Relaxed structures from a DFT study of an O vacancy near the interface of amorphous HfO2 on monolayer MoS2

They can include metastable forms and reference structures, such as a clean host or a free molecule. Learned potentials proposed many of the starting structures, and made any amorphous part.

A reaction's end (H9Hf46Mo16O95S32, charge +1), relaxed in r2SCAN+rVV10:
198
Lattice="12.6898 0 0 0 10.9897 0 0 0 19.6023" pbc="T T T"
S 4.565 1.416 1.549
S 7.734 1.41 1.507
S 10.944 1.416 1.537
S 9.351 4.138 1.512
S 12.534 4.142 1.527
S 6.148 4.154 1.525
S 1.426 6.9 1.523
S 7.734 6.903 1.497
S 10.939 6.888 1.479
S 3.011 9.667 1.534
S 6.153 9.667 1.548
S 9.348 9.679 1.504
S 12.543 9.666 1.493
S 1.418 1.411 1.55
S 2.992 4.155 1.572
S 4.555 6.923 1.564
Mo 9.335 5.989 3.039
Mo 10.948 8.73 3.026
Mo 2.993 0.494 3.113
Mo 6.163 0.501 3.098
Mo 9.331 0.504 3.065
Mo 12.518 0.482 3.093
Mo 1.409 3.237 3.12
Mo 4.585 3.243 3.111
Mo 7.751 3.244 3.062
Mo 10.935 3.25 3.089
Mo 2.994 5.991 3.115
Mo 6.166 5.993 3.078
Mo 12.52 5.986 3.066
Mo 1.419 8.733 3.071
Mo 4.583 8.746 3.109
Mo 7.751 8.734 3.057
S 7.753 1.424 4.634
S 10.9 1.405 4.638
S 6.188 4.168 4.639
S 9.333 4.175 4.621
S 12.505 4.179 4.65
S 1.4 6.909 4.647
S 7.766 6.91 4.613
S 10.908 6.904 4.58
S 9.358 9.626 4.569
S 12.517 9.619 4.605
S 1.392 1.392 4.662
S 4.583 1.41 4.67
S 3.007 4.16 4.682
S 4.598 6.907 4.658
S 2.986 9.642 4.659
S 6.189 9.651 4.655
H 8.991 10.124 6.673
H 11.249 7.44 6.92
H 9.007 3.423 7.141
H 2.353 2.023 7.29
O 11.86 10.677 7.255
O 9.113 10.802 7.349
O 12.07 2.567 7.382
H 6.264 5.444 7.395
O 12.11 7.522 7.351
Hf 10.685 1.212 7.532
O 6.653 6.322 7.546
O 1.56 4.711 7.61
O 3.576 6.652 7.609
O 5.267 3.883 7.765
O 8.944 2.83 7.91
O 4.246 9.835 7.851
O 1.864 9.818 7.985
O 5.074 1.126 8.262
Hf 3.565 4.774 8.258
O 11.008 4.992 8.349
Hf 3.058 0.518 8.405
Hf 12.604 9.303 8.395
Hf 0.944 2.916 8.496
Hf 0.065 5.857 8.548
O 7.517 8.996 8.473
Hf 3.21 8.242 8.642
Hf 6.547 2.614 8.655
Hf 5.939 10.231 8.847
O 1.255 7.534 9.047
O 7.438 0.699 9.223
O 1.065 1.101 9.274
Hf 7.165 7.06 9.251
O 10.436 0.729 9.43
O 9.074 6.426 9.409
O 10.667 8.855 9.391
Hf 9.065 10.07 9.393
O 2.936 3.146 9.505
O 7.436 4.394 9.54
Hf 9.573 4.401 9.605
O 5.248 8.089 9.565
O 0.561 4.285 9.934
O 3.652 5.527 10.146
O 3.145 0.153 10.337
O 0.392 9.715 10.347
O 12.158 6.553 10.428
O 5.904 2.548 10.516
O 11.106 3.197 10.578
O 3.014 8.276 10.766
O 8.406 8.542 10.835
O 5.75 10.58 10.78
Hf 10.172 7.357 10.931
O 8.527 2.662 11
O 6.462 6.225 11.073
Hf 1.118 0.496 11.206
Hf 0.83 7.947 11.174
Hf 10.275 1.575 11.318
Hf 4.577 6.955 11.297
O 8.834 10.941 11.295
Hf 7.067 1.076 11.426
Hf 2.906 3.969 11.437
O 10.215 5.345 11.374
Hf 6.812 4.17 11.551
Hf 12.152 4.695 11.681
Hf 4.022 10.167 11.893
O 1.488 5.407 11.965
O 1.759 2.288 12.064
O 11.601 8.267 12.117
O 12.014 0.753 12.191
O 4.843 4.267 12.256
O 5.224 8.586 12.473
O 2.033 10.228 12.478
Hf 8.224 9.296 12.757
O 6.822 2.442 13.032
O 8.171 4.679 13.023
O 9.248 7.394 12.977
O 1.461 7.874 13.03
O 4.505 0.619 13.062
O 3.722 6.562 13.133
O 7.104 10.884 13.173
O 9.778 1.691 13.294
O 12.275 3.555 13.363
O 9.921 9.831 13.514
O 12.15 6.126 13.605
O 2.77 4.002 13.658
Hf 1.776 6.065 13.984
Hf 11.149 0.353 14.143
Hf 1.301 2.583 14.139
Hf 11.026 7.937 14.057
O 5.998 5.947 14.172
Hf 8.511 3.021 14.283
Hf 5.011 7.743 14.335
Hf 4.625 4.455 14.443
Hf 8.032 6.286 14.387
O 7.164 8.317 14.388
Hf 1.575 9.441 14.386
Hf 5.882 0.883 14.462
O 12.225 9.582 14.544
O 1.681 0.533 14.653
O 3.542 9.106 14.811
O 4.768 2.496 15.133
O 9.973 6.164 15.12
Hf 11.543 4.774 15.165
O 12.423 1.756 15.345
O 0.917 4.557 15.303
O 1.357 7.524 15.37
O 7.505 1.787 15.535
O 10.164 3.269 15.459
O 7.784 4.528 15.502
O 3.418 5.811 15.461
O 5.689 10.295 15.668
O 10.159 0.535 15.813
O 9.899 8.711 15.869
O 2.241 2.589 16.096
O 11.967 6.568 16.366
O 5.223 7.792 16.356
O 7.83 6.927 16.465
O 5.268 4.502 16.592
Hf 7.068 8.89 16.593
O 1.62 9.67 16.628
Hf 1.256 0.715 16.71
Hf 3.878 9.51 16.837
Hf 11.204 2.089 17.04
Hf 4.212 2.455 17.098
Hf 10.15 7.109 17.097
O 11.814 4.096 17.15
Hf 0.802 7.729 17.237
O 8.059 10.528 17.159
O 3.32 0.525 17.288
Hf 1.205 3.983 17.282
Hf 7.182 5.069 17.326
O 12.053 0.117 17.402
Hf 3.785 5.988 17.437
Hf 10.238 10.182 17.359
Hf 7.729 1.553 17.509
O 1.599 5.924 17.833
O 3.045 7.913 17.789
O 5.782 1.569 17.914
O 11.582 8.455 17.928
O 0.521 2.213 18.004
O 3.226 3.999 18.042
O 7.814 3.436 18.138
O 5.63 9.424 18.139
O 9.731 1.27 18.197
O 9.153 5.658 18.216
O 8.921 8.503 18.241
O 5.651 6.095 18.505
H 5.825 10.284 18.54
H 9.53 4.872 18.63
H 5.809 6.904 19.006
H 8.79 8.312 19.175

A reaction's end (H9Hf46Mo16O95S32, charge +1), relaxed in r2SCAN+rVV10:
198
Lattice="12.6898 0 0 0 10.9897 0 0 0 19.6023" pbc="T T T"
S 12.613 9.629 1.445
S 7.766 1.405 1.49
S 10.973 1.414 1.476
S 9.401 4.123 1.499
S 11.004 6.847 1.459
S 1.494 6.881 1.541
S 7.773 6.889 1.494
S 9.397 9.655 1.475
S 1.51 1.413 1.595
S 4.597 1.413 1.603
S 3.033 4.125 1.645
S 6.179 4.144 1.551
S 12.627 4.105 1.554
S 4.602 6.918 1.598
S 3.068 9.678 1.577
S 6.194 9.662 1.555
Mo 9.381 0.497 3.024
Mo 12.542 0.473 2.98
Mo 9.385 5.974 3.023
Mo 7.805 8.723 3.047
Mo 11.007 8.708 2.983
Mo 6.229 0.493 3.108
Mo 7.805 3.234 3.059
Mo 10.983 3.219 3.069
Mo 6.223 5.983 3.1
Mo 12.581 5.964 3.067
Mo 1.466 8.724 3.076
Mo 4.643 8.744 3.138
Mo 3.043 0.503 3.198
Mo 1.479 3.19 3.22
Mo 4.647 3.238 3.169
Mo 3.049 5.987 3.151
S 9.431 9.618 4.529
S 7.838 1.414 4.627
S 10.974 1.378 4.596
S 9.395 4.157 4.604
S 7.837 6.905 4.61
S 10.96 6.893 4.554
S 12.56 9.66 4.553
S 4.675 1.397 4.713
S 6.272 4.161 4.668
S 12.526 4.166 4.667
S 1.434 6.907 4.66
S 4.664 6.906 4.685
S 3.032 9.608 4.69
S 6.265 9.645 4.668
S 3.072 4.176 4.754
S 1.601 1.44 4.943
H 2.616 1.933 5.837
H 11.346 8.021 6.554
H 8.889 10.009 6.649
H 8.857 3.468 7.097
O 12.06 7.904 7.194
O 11.777 10.745 7.163
O 9.01 10.68 7.332
Hf 10.522 1.191 7.382
O 11.865 2.576 7.359
H 6.156 5.478 7.362
O 6.64 6.309 7.51
O 3.378 6.604 7.604
O 5.179 3.954 7.835
O 8.779 2.884 7.874
O 4.216 9.886 7.871
O 1.845 9.965 7.926
O 1.204 4.878 7.977
O 5.065 1.19 8.226
O 2.554 2.715 8.19
Hf 3.377 4.712 8.174
Hf 12.486 6.218 8.311
Hf 3.009 0.665 8.368
O 11.021 4.949 8.381
O 7.455 8.949 8.536
Hf 12.624 9.572 8.458
Hf 6.512 2.682 8.624
Hf 3.133 8.289 8.558
Hf 0.521 3.01 8.7
Hf 5.944 10.298 8.767
O 1.107 7.742 8.965
O 7.426 0.734 9.192
Hf 7.083 6.989 9.25
O 10.387 0.7 9.332
O 0.884 1.09 9.265
O 9.048 6.395 9.413
O 10.677 8.818 9.436
Hf 9.059 10.008 9.378
O 5.129 7.938 9.493
Hf 9.511 4.374 9.62
O 7.37 4.461 9.572
O 3.576 5.181 10.138
O 3.13 0.269 10.285
O 12.21 6.427 10.336
O 11.254 3.16 10.367
O 5.903 2.55 10.506
O 1.003 3.72 10.545
O 0.4 9.761 10.459
O 2.926 8.221 10.666
O 5.753 10.55 10.707
O 8.606 2.703 10.897
Hf 10.137 7.301 10.941
O 8.41 8.508 10.855
O 6.35 6.216 11.102
Hf 1.135 0.56 11.229
Hf 10.303 1.577 11.208
Hf 4.453 6.902 11.226
Hf 0.794 7.913 11.159
O 8.852 10.946 11.25
Hf 7.074 1.062 11.371
O 10.247 5.262 11.367
Hf 6.73 4.173 11.585
Hf 2.749 4.008 11.708
Hf 12.21 4.657 11.702
Hf 4.019 10.207 11.837
O 1.444 5.583 12.023
O 11.598 8.167 12.083
O 12.03 0.834 12.164
O 2.005 2.153 12.309
O 4.818 4.203 12.371
O 5.096 8.546 12.4
O 2.084 10.286 12.488
Hf 8.23 9.297 12.747
O 4.574 0.632 12.978
O 6.881 2.428 12.972
O 8.138 4.703 12.999
O 9.259 7.383 12.981
O 1.453 7.942 13.027
O 3.688 6.521 13.118
O 7.103 10.879 13.127
O 9.781 1.734 13.199
O 12.35 3.561 13.362
O 9.939 9.841 13.463
O 12.156 6.145 13.682
O 2.678 4.119 13.756
Hf 11.118 0.403 14.108
Hf 1.716 6.149 14.06
Hf 11.024 7.962 14.063
Hf 1.322 2.554 14.247
O 5.981 5.963 14.204
Hf 8.522 3.042 14.25
Hf 4.973 7.748 14.302
O 7.133 8.324 14.335
Hf 5.89 0.91 14.435
Hf 8.022 6.303 14.385
Hf 1.566 9.491 14.392
Hf 4.599 4.51 14.5
O 12.218 9.641 14.476
O 1.725 0.537 14.734
O 3.51 9.088 14.834
O 4.728 2.502 15.116
O 9.971 6.192 15.136
Hf 11.535 4.803 15.232
O 12.417 1.741 15.351
O 10.178 3.271 15.42
O 0.894 4.595 15.395
O 1.243 7.593 15.4
O 7.501 1.817 15.496
O 7.789 4.543 15.486
O 3.405 5.917 15.491
O 5.666 10.332 15.631
O 10.143 0.553 15.778
O 9.928 8.722 15.836
O 2.218 2.608 16.159
O 5.215 7.834 16.332
O 7.82 6.952 16.442
O 11.943 6.532 16.486
O 5.248 4.515 16.582
Hf 7.031 8.907 16.582
O 1.599 9.679 16.676
Hf 1.246 0.711 16.778
Hf 3.863 9.521 16.849
Hf 11.188 2.084 17.047
Hf 4.2 2.464 17.107
Hf 10.119 7.136 17.114
O 8.041 10.552 17.078
O 11.774 4.076 17.196
O 3.312 0.537 17.317
Hf 7.179 5.084 17.315
Hf 0.766 7.753 17.3
Hf 10.206 10.2 17.339
O 12.022 0.123 17.401
Hf 1.173 4.003 17.359
Hf 7.714 1.565 17.483
Hf 3.764 6.011 17.478
O 3.034 7.929 17.805
O 5.775 1.583 17.897
O 1.586 5.949 17.878
O 11.54 8.495 17.933
O 0.491 2.208 18.037
O 7.816 3.446 18.096
O 3.217 4.02 18.052
O 5.62 9.458 18.122
O 9.7 1.26 18.169
O 9.116 5.683 18.215
O 8.868 8.544 18.205
O 5.651 6.092 18.488
H 5.804 10.304 18.558
H 9.489 4.933 18.697
H 5.81 6.787 19.139
H 8.749 8.431 19.156

A reaction's end (H9Hf46Mo16O95S32, charge +1), relaxed in HSE06+D3(BJ):
198
Lattice="12.6898 0 0 0 10.9897 0 0 0 19.6023" pbc="T T T"
S 7.68 1.403 1.539
S 6.094 4.146 1.547
S 9.293 4.136 1.544
S 1.361 6.893 1.541
S 7.68 6.899 1.527
S 10.876 6.885 1.515
S 2.948 9.66 1.55
S 9.283 9.669 1.545
S 12.475 9.662 1.522
S 1.353 1.402 1.568
S 4.509 1.407 1.564
S 10.881 1.41 1.57
S 2.93 4.145 1.581
S 12.468 4.138 1.552
S 4.5 6.914 1.575
S 6.096 9.659 1.566
Mo 10.886 8.725 3.042
Mo 2.932 0.488 3.106
Mo 6.103 0.493 3.097
Mo 9.271 0.498 3.08
Mo 12.46 0.477 3.1
Mo 1.349 3.231 3.115
Mo 4.524 3.236 3.103
Mo 7.692 3.238 3.071
Mo 10.875 3.245 3.099
Mo 2.934 5.983 3.103
Mo 6.106 5.985 3.079
Mo 9.275 5.984 3.055
Mo 12.46 5.981 3.071
Mo 1.357 8.727 3.069
Mo 4.521 8.738 3.102
Mo 7.687 8.726 3.068
S 1.34 1.39 4.641
S 4.521 1.405 4.643
S 7.688 1.417 4.621
S 10.846 1.401 4.626
S 2.947 4.154 4.649
S 6.121 4.16 4.618
S 9.272 4.168 4.612
S 12.452 4.173 4.631
S 1.346 6.902 4.62
S 4.532 6.899 4.63
S 7.699 6.901 4.602
S 10.854 6.899 4.576
S 2.927 9.636 4.631
S 6.119 9.644 4.634
S 9.291 9.619 4.565
S 12.463 9.614 4.591
H 9.026 10.14 6.664
H 11.295 7.442 6.873
H 9.031 3.429 7.129
O 11.869 10.685 7.249
H 2.373 2.03 7.283
O 12.134 7.532 7.333
O 9.131 10.806 7.348
O 12.084 2.569 7.384
H 6.28 5.453 7.424
Hf 10.701 1.22 7.531
O 1.577 4.721 7.62
O 6.684 6.322 7.56
O 3.58 6.654 7.635
O 5.278 3.897 7.785
O 8.973 2.84 7.895
O 4.253 9.846 7.856
O 1.874 9.828 7.976
O 5.082 1.132 8.262
Hf 3.578 4.781 8.284
O 11.01 5.024 8.342
Hf 3.063 0.522 8.402
Hf 12.612 9.31 8.385
Hf 0.96 2.929 8.492
Hf 0.073 5.869 8.549
O 7.524 9.016 8.483
Hf 3.211 8.257 8.637
Hf 6.553 2.622 8.664
Hf 5.946 10.249 8.848
O 1.253 7.556 9.045
O 7.445 0.706 9.224
O 1.093 1.117 9.276
Hf 7.178 7.085 9.255
O 10.444 0.735 9.427
O 9.073 6.43 9.423
O 10.679 8.857 9.383
Hf 9.082 10.077 9.39
O 2.933 3.166 9.518
O 7.466 4.366 9.55
Hf 9.595 4.413 9.6
O 5.259 8.1 9.562
O 0.533 4.291 9.912
O 3.68 5.512 10.176
O 3.158 0.153 10.334
O 0.4 9.734 10.336
O 12.187 6.563 10.435
O 5.922 2.55 10.525
O 11.1 3.206 10.589
O 3.025 8.276 10.748
O 8.432 8.548 10.838
O 5.762 10.583 10.779
Hf 10.193 7.36 10.925
O 8.535 2.65 11.025
O 6.463 6.218 11.054
Hf 1.139 0.504 11.204
Hf 0.841 7.975 11.17
Hf 10.285 1.577 11.32
Hf 4.59 6.973 11.286
O 8.849 10.942 11.292
Hf 7.083 1.076 11.431
O 10.24 5.358 11.366
Hf 2.952 3.958 11.467
Hf 6.837 4.165 11.559
Hf 12.171 4.699 11.681
Hf 4.04 10.183 11.895
O 1.509 5.365 11.973
O 1.792 2.282 12.075
O 11.619 8.271 12.109
O 12.033 0.765 12.182
O 4.88 4.238 12.285
O 5.216 8.588 12.475
O 2.049 10.221 12.467
Hf 8.253 9.3 12.757
O 6.852 2.434 13.042
O 8.188 4.681 13.033
O 9.268 7.403 12.978
O 1.492 7.863 13.016
O 4.536 0.63 13.055
O 3.751 6.543 13.123
O 7.12 10.878 13.167
O 9.804 1.693 13.295
O 12.302 3.561 13.361
O 9.946 9.833 13.512
O 12.173 6.128 13.609
O 2.8 3.996 13.67
Hf 1.797 6.06 13.975
Hf 11.046 7.947 14.046
Hf 11.177 0.357 14.133
Hf 1.322 2.584 14.139
O 6.024 5.951 14.178
Hf 8.54 3.025 14.286
Hf 5.025 7.734 14.329
Hf 8.059 6.292 14.397
O 7.18 8.316 14.381
Hf 1.595 9.434 14.377
Hf 5.91 0.893 14.455
Hf 4.651 4.461 14.451
O 12.252 9.587 14.514
O 1.694 0.524 14.648
O 3.561 9.099 14.807
O 4.798 2.497 15.143
O 10.006 6.183 15.121
Hf 11.572 4.78 15.168
O 12.448 1.753 15.337
O 0.943 4.55 15.298
O 10.193 3.277 15.449
O 1.352 7.522 15.355
O 7.533 1.791 15.535
O 7.817 4.54 15.508
O 3.443 5.825 15.454
O 5.708 10.302 15.66
O 10.193 0.534 15.804
O 9.967 8.707 15.867
O 2.261 2.577 16.091
O 5.237 7.805 16.349
O 11.997 6.527 16.408
O 7.851 6.946 16.472
O 5.29 4.516 16.587
Hf 7.065 8.905 16.584
O 1.647 9.662 16.616
Hf 1.281 0.708 16.701
Hf 3.891 9.501 16.83
Hf 11.235 2.079 17.03
Hf 4.234 2.438 17.099
O 11.846 4.07 17.142
Hf 10.191 7.115 17.105
Hf 0.833 7.712 17.233
O 8.085 10.52 17.15
O 3.338 0.519 17.286
Hf 1.229 3.97 17.276
Hf 7.208 5.075 17.328
Hf 10.27 10.183 17.345
O 12.079 0.118 17.398
Hf 3.804 5.975 17.435
Hf 7.755 1.55 17.507
O 1.638 5.908 17.831
O 3.059 7.903 17.78
O 5.807 1.562 17.913
O 11.636 8.448 17.922
O 0.553 2.201 17.995
O 3.25 3.984 18.03
O 7.826 3.434 18.128
O 5.641 9.446 18.131
O 9.752 1.266 18.181
O 9.175 5.66 18.214
O 9.002 8.52 18.255
O 5.664 6.078 18.511
H 5.821 10.318 18.503
H 9.545 4.88 18.633
H 5.82 6.846 19.066
H 8.899 8.383 19.198

A reaction's end (H9Hf46Mo16O95S32, charge +1), relaxed in HSE06+D3(BJ):
198
Lattice="12.6898 0 0 0 10.9897 0 0 0 19.6023" pbc="T T T"
S 7.706 1.447 1.519
S 10.89 1.467 1.508
S 9.337 4.167 1.532
S 7.716 6.93 1.516
S 10.931 6.887 1.492
S 9.324 9.695 1.506
S 12.537 9.656 1.464
S 1.433 1.453 1.617
S 4.533 1.452 1.608
S 12.546 4.145 1.583
S 2.966 4.167 1.64
S 6.124 4.182 1.562
S 1.417 6.919 1.552
S 4.541 6.961 1.597
S 2.995 9.722 1.589
S 6.128 9.705 1.565
Mo 9.311 0.537 3.035
Mo 12.462 0.5 2.966
Mo 9.317 6.015 3.037
Mo 10.936 8.747 2.991
Mo 7.733 8.763 3.047
Mo 6.161 0.534 3.102
Mo 4.581 3.282 3.146
Mo 7.737 3.275 3.065
Mo 10.911 3.266 3.086
Mo 2.983 6.029 3.128
Mo 6.157 6.024 3.088
Mo 12.512 6.005 3.071
Mo 1.398 8.76 3.069
Mo 4.574 8.787 3.121
Mo 2.984 0.547 3.189
Mo 1.417 3.247 3.206
S 10.896 6.938 4.546
S 9.356 9.656 4.516
S 12.496 9.699 4.532
S 10.915 1.408 4.585
S 7.763 1.452 4.61
S 6.194 4.205 4.636
S 9.32 4.2 4.598
S 12.466 4.208 4.648
S 1.377 6.945 4.628
S 4.593 6.948 4.644
S 7.759 6.946 4.59
S 6.188 9.685 4.638
S 4.612 1.445 4.675
S 3.013 4.226 4.704
S 2.964 9.65 4.655
S 1.566 1.514 4.926
H 2.551 2.067 5.761
H 11.405 7.96 6.522
H 8.953 10.009 6.64
H 8.873 3.48 7.096
O 12.093 7.868 7.189
O 11.788 10.725 7.18
H 6.193 5.495 7.347
O 9.016 10.664 7.343
Hf 10.541 1.172 7.388
O 11.879 2.555 7.381
O 6.721 6.292 7.499
O 3.365 6.573 7.586
O 5.197 3.969 7.833
O 8.789 2.898 7.866
O 1.873 9.942 7.929
O 4.245 9.863 7.944
O 1.215 4.849 7.977
O 2.57 2.685 8.147
O 5.08 1.206 8.194
Hf 3.387 4.694 8.168
Hf 12.51 6.194 8.319
Hf 3.022 0.637 8.386
O 11.031 4.951 8.391
Hf 12.654 9.538 8.449
Hf 6.53 2.709 8.628
Hf 3.162 8.243 8.572
O 7.451 8.949 8.578
Hf 0.558 2.983 8.694
Hf 5.996 10.367 8.727
O 1.127 7.72 8.971
O 7.447 0.778 9.187
O 10.396 0.687 9.337
O 0.932 1.077 9.277
Hf 7.091 6.974 9.254
O 9.058 6.379 9.441
O 10.702 8.797 9.431
Hf 9.094 9.984 9.387
O 5.109 7.778 9.482
O 7.39 4.449 9.587
Hf 9.534 4.368 9.632
O 3.578 5.141 10.135
O 3.151 0.267 10.3
O 12.241 6.41 10.345
O 11.26 3.152 10.386
O 0.425 9.741 10.449
O 5.919 2.552 10.509
O 1.021 3.706 10.536
O 2.95 8.181 10.673
O 5.776 10.535 10.667
O 8.622 2.696 10.913
O 8.459 8.503 10.867
Hf 10.164 7.282 10.95
O 6.383 6.199 11.123
Hf 1.157 0.532 11.24
Hf 10.315 1.567 11.214
Hf 4.474 6.841 11.243
Hf 0.821 7.898 11.166
O 8.86 10.94 11.242
Hf 7.084 1.059 11.366
O 10.276 5.253 11.376
Hf 6.751 4.164 11.598
Hf 2.76 3.979 11.71
Hf 12.233 4.641 11.705
Hf 4.053 10.189 11.822
O 1.472 5.557 12.033
O 11.625 8.149 12.082
O 12.045 0.815 12.156
O 2.013 2.135 12.309
O 4.831 4.233 12.364
O 5.113 8.521 12.379
O 2.121 10.26 12.483
Hf 8.264 9.293 12.749
O 4.622 0.617 12.949
O 6.899 2.42 12.974
O 8.153 4.694 13.017
O 9.287 7.379 12.99
O 1.473 7.92 13.032
O 7.126 10.87 13.113
O 9.807 1.723 13.201
O 3.717 6.515 13.171
O 12.378 3.549 13.36
O 9.968 9.832 13.464
O 12.179 6.131 13.694
O 2.702 4.095 13.752
Hf 11.148 0.392 14.105
Hf 1.737 6.129 14.067
Hf 11.051 7.957 14.058
Hf 1.34 2.543 14.249
O 6.004 5.969 14.228
Hf 8.55 3.036 14.254
Hf 5.016 7.766 14.292
O 7.166 8.318 14.33
Hf 5.915 0.909 14.422
Hf 8.051 6.296 14.4
Hf 1.591 9.469 14.392
Hf 4.612 4.522 14.509
O 12.247 9.634 14.454
O 1.734 0.517 14.73
O 3.536 9.077 14.832
O 4.756 2.498 15.112
O 10.003 6.198 15.147
Hf 11.559 4.797 15.243
O 12.44 1.728 15.346
O 10.205 3.267 15.412
O 0.913 4.565 15.393
O 1.249 7.578 15.4
O 7.526 1.806 15.49
O 7.823 4.542 15.496
O 3.39 5.859 15.526
O 5.699 10.318 15.609
O 10.176 0.54 15.775
O 9.99 8.71 15.842
O 2.24 2.583 16.155
O 5.233 7.837 16.326
O 11.971 6.488 16.526
O 7.841 6.959 16.452
O 5.268 4.508 16.586
Hf 7.039 8.912 16.582
O 1.629 9.659 16.672
Hf 1.275 0.691 16.772
Hf 3.876 9.491 16.848
Hf 11.221 2.063 17.042
Hf 4.224 2.44 17.1
Hf 10.158 7.131 17.127
O 8.069 10.537 17.081
O 11.804 4.041 17.194
O 3.335 0.517 17.309
Hf 7.202 5.079 17.322
Hf 0.797 7.723 17.306
Hf 10.24 10.19 17.333
O 12.05 0.112 17.4
Hf 1.197 3.976 17.357
Hf 7.741 1.555 17.476
Hf 3.774 5.971 17.496
O 3.049 7.9 17.802
O 5.802 1.562 17.884
O 1.614 5.915 17.897
O 11.591 8.476 17.933
O 0.523 2.184 18.029
O 7.824 3.435 18.092
O 3.238 3.982 18.054
O 5.634 9.474 18.113
O 9.724 1.248 18.156
O 9.135 5.675 18.217
O 8.94 8.548 18.223
O 5.664 6.066 18.5
H 5.802 10.333 18.517
H 9.501 4.934 18.706
H 5.814 6.71 19.197
H 8.835 8.474 19.175
